Relaxed surfaces of Na2AgIn2 (R-3m)

Miller indices refer to the conventional cell with roughly a = 4.9 Å, c = 16.9 Å. A slab's termination, or an adsorbate's site, needn't be the most stable one. Unless it was free, the lattice is the bulk crystal's, which may come from another functional.

A (10-11) slab (4 Ag, 8 In and 8 Na atoms), relaxed in r2SCAN with the first 8 atoms held:
20
Lattice="4.889 0 0 -2.4445 5.6702 0 0 0 30.2986" pbc="T T F"
Na 2.444 4.126 12.31
Ag 2.444 1.054 13.099
Na 0 3.652 13.888
In 0 0.544 14.687
In 2.444 2.618 15.611
Na 0 5.179 16.41
Ag 0 2.108 17.2
Na 2.444 4.706 17.989
Na 0 1.52 6.625
In 0 4.948 7.71
Na 2.444 2.573 9.093
Ag 2.444 5.619 9.176
In 0 5.236 10.677
In 0 1.693 11.451
In 2.444 1.468 18.847
In 0 3.596 19.622
Ag 2.444 3.213 21.123
Na 0 0.588 21.206
In 0 3.884 22.588
Na 2.444 1.641 23.673

A (10-11) slab (8 Ag, 16 In and 16 Na atoms), relaxed in r2SCAN:
40
Lattice="6.1747 0 0 -2.3037 8.979 0 0 0 31.2228" pbc="T T F"
Na 3.196 0.931 7.512
Na -0.791 5.861 7.702
Ag -2.295 8.974 7.902
In 0.613 2.52 8.871
In 2.422 6.814 8.856
In 3.289 3.897 9.731
In -0.705 8.294 10.058
Na 4.658 0.65 10.455
Na 0.41 5.16 10.632
Ag 3.821 6.292 11.448
Ag 1.915 1.874 11.514
Na 5.232 3.013 12.171
Na 1.188 7.541 12.386
In -1.802 8.751 13.024
In 2.427 4.289 13.082
In -0.896 5.687 13.937
In 3.356 1.254 14.037
Na 0.465 2.42 14.751
Na 2.523 6.937 14.914
Ag -0.364 8.106 15.569
Ag 3.867 3.694 15.654
Na 0.979 4.863 16.308
Na 5.341 0.401 16.472
In 2.45 1.567 17.186
In 4.399 6.112 17.286
In 1.076 7.511 18.141
In 5.305 3.049 18.199
Na 2.315 4.259 18.837
Na -1.729 8.787 19.052
Ag 3.892 0.947 19.709
Ag -0.318 5.508 19.775
Na 3.093 6.64 20.591
Na 1.149 2.171 20.768
In 4.207 3.505 21.165
In 0.214 7.903 21.492
In 5.193 0.3 22.352
In 1.081 4.986 22.367
Ag -0.377 2.826 23.321
Na 4.293 5.938 23.52
Na 2.611 1.889 23.711

A (0001) slab (3 Ag, 6 In and 6 Na atoms), relaxed in r2SCAN:
15
Lattice="4.889 0 0 -2.4445 4.234 0 0 0 30.4437" pbc="T T F"
Na 0 0 7.455
In 2.444 1.411 8.983
Ag 0 2.823 9.821
In 0 0 10.671
Na 2.444 1.411 12.121
Na 0 2.823 12.921
In 0 0 14.315
Ag 2.444 1.411 15.222
In 0 2.823 16.129
Na 0 0 17.522
Na 2.444 1.411 18.323
In 0 2.823 19.773
Ag 0 0 20.623
In 2.444 1.411 21.461
Na 0 2.823 22.989

A (11-20) slab (6 Ag, 12 In and 12 Na atoms), relaxed in r2SCAN with the first 10 atoms held:
30
Lattice="6.1747 0 0 2.3037 7.5313 0 0 0 27.0424" pbc="T T F"
Ag 0 0 12.299
Na 2.821 1.45 12.299
In 5.675 2.917 12.299
In 2.803 4.614 12.299
Na 5.658 6.081 12.299
In 4.739 0.849 14.743
Na 1.418 2.316 14.743
Ag 4.239 3.766 14.743
Na 7.06 5.216 14.743
In 3.74 6.683 14.743
Na 2.161 1.828 6.287
Na 6.318 5.704 6.287
In 5.248 2.671 7.366
In 3.23 4.86 7.366
Ag 0 0 7.644
Na 1.557 2.267 9.502
Na 6.921 5.264 9.502
In 4.671 0.882 9.896
Ag 4.239 3.766 9.945
In 3.807 6.649 9.896
Ag 0 0 17.097
In 5.742 2.884 17.147
In 2.736 4.648 17.147
Na 2.682 1.498 17.54
Na 5.796 6.033 17.54
Ag 4.239 3.766 19.399
In 5.166 1.095 19.677
In 3.313 6.437 19.677
Na 2.079 1.938 20.755
Na 6.4 5.593 20.755

A (11-23) slab (6 Ag, 12 In and 12 Na atoms), relaxed in r2SCAN with the first 12 atoms held:
30
Lattice="6.1747 0 0 1.9355 8.2438 0 0 0 27.8731" pbc="T T F"
Na 1.418 5.466 11.53
Na 2.821 8.036 11.876
In 2.803 2.241 12.458
Ag 4.239 4.803 12.82
In 5.675 7.366 13.182
Na 5.658 1.571 13.763
Na 7.06 4.141 14.11
In 2.803 6.59 14.692
Ag 2.304 0.909 15.053
In 3.74 3.471 15.415
Na 5.658 5.92 15.997
Na 5.125 0.247 16.343
Na 4.911 7.752 7.401
Na 3.262 4.389 7.56
In 5.292 1.762 8.136
Ag 6.349 4.524 8.6
In 1.664 7.034 8.705
Na 2.008 2.01 9.44
In 4.609 6.151 10.181
Ag 4.28 0.345 10.645
In 5.366 3.065 10.889
In 1.177 2.647 16.984
Ag 2.263 5.368 17.228
In 3.87 7.806 17.692
Na 4.535 3.702 18.433
In 6.814 6.922 19.168
Ag 6.369 1.189 19.273
In 1.251 3.95 19.737
Na 3.281 1.323 20.313
Na 3.568 6.204 20.472
